Relaxed structures: Fr3At2IBr3Cl3

In Fr3At2IBr3Cl3, every Fr atom was replaced by Rb or Cs. Each began in the structure of Fr3At2IBr3Cl3, and the atoms and the lattice relaxed within its symmetry.

Rb3At2IBr3Cl3 (Cm), relaxed in PBEsol (doubtful: two programs disagree under PBEsol):
{"group": "Cm", "cell": {"a": 17.691, "b": 6.157, "c": 8.336, "beta": 109.74}, "sites": [["At", "2a", 0.3261, 0, 0.8405], ["At", "2a", 0.4917, 0.5, 0.5006], ["Br", "2a", 0.134, 0, 0.4345], ["Br", "2a", 0.2958, 0.5, 0.101], ["Br", "2a", 0.4662, 0, 0.7669], ["Cl", "2a", 0.0271, 0.5, 0.2374], ["Cl", "2a", 0.19, 0, 0.9053], ["Cl", "2a", 0.3571, 0.5, 0.5695], ["I", "2a", 0.1586, 0.5, 0.1707], ["Rb", "2a", 0.0061, 0, 0.0014], ["Rb", "2a", 0.1662, 0.5, 0.6643], ["Rb", "2a", 0.328, 0, 0.3343]]}

Cs3At2IBr3Cl3 (Cm), relaxed in PBEsol:
{"group": "Cm", "cell": {"a": 17.443, "b": 6.361, "c": 8.496, "beta": 107.98}, "sites": [["At", "2a", 0.0077, 0, 0.4983], ["At", "2a", 0.1736, 0.5, 0.1609], ["Br", "2a", 0.0307, 0.5, 0.2345], ["Br", "2a", 0.2014, 0, 0.8997], ["Br", "2a", 0.3638, 0.5, 0.5677], ["Cl", "2a", 0.1444, 0, 0.4283], ["Cl", "2a", 0.3112, 0.5, 0.0943], ["Cl", "2a", 0.4748, 0, 0.7624], ["Cs", "2a", 0.1701, 0.5, 0.6657], ["Cs", "2a", 0.335, 0, 0.334], ["Cs", "2a", 0.4991, 0.5, 0.9982], ["I", "2a", 0.3411, 0, 0.8295]]}

Cs3At2IBr3Cl3 (Cm), held on the lattice of Fr3At2IBr3Cl3, relaxed in r2SCAN:
{"group": "Cm", "cell": {"a": 17.683, "b": 6.604, "c": 8.765, "beta": 107.07}, "sites": [["At", "2a", 0.3263, 0, 0.839], ["At", "2a", 0.4921, 0.5, 0.5019], ["Br", "2a", 0.1353, 0, 0.4327], ["Br", "2a", 0.2977, 0.5, 0.1005], ["Br", "2a", 0.4685, 0, 0.7663], ["Cl", "2a", 0.0256, 0.5, 0.2376], ["Cl", "2a", 0.1894, 0, 0.9058], ["Cl", "2a", 0.3558, 0.5, 0.5709], ["Cs", "2a", 0.0019, 0, 0.002], ["Cs", "2a", 0.1655, 0.5, 0.6654], ["Cs", "2a", 0.3302, 0, 0.3338], ["I", "2a", 0.1587, 0.5, 0.1706]]}

Cs3At2IBr3Cl3 (Cm), held on the lattice of Fr3At2IBr3Cl3, relaxed in PBEsol:
{"group": "Cm", "cell": {"a": 17.438, "b": 6.439, "c": 8.572, "beta": 107.5}, "sites": [["At", "2a", 0.3262, 0, 0.839], ["At", "2a", 0.492, 0.5, 0.5019], ["Br", "2a", 0.1362, 0, 0.4325], ["Br", "2a", 0.2984, 0.5, 0.1002], ["Br", "2a", 0.4693, 0, 0.7655], ["Cl", "2a", 0.0248, 0.5, 0.238], ["Cl", "2a", 0.1885, 0, 0.9059], ["Cl", "2a", 0.3551, 0.5, 0.5716], ["Cs", "2a", 0.0022, 0, 0.002], ["Cs", "2a", 0.1656, 0.5, 0.6652], ["Cs", "2a", 0.33, 0, 0.3339], ["I", "2a", 0.1586, 0.5, 0.1707]]}
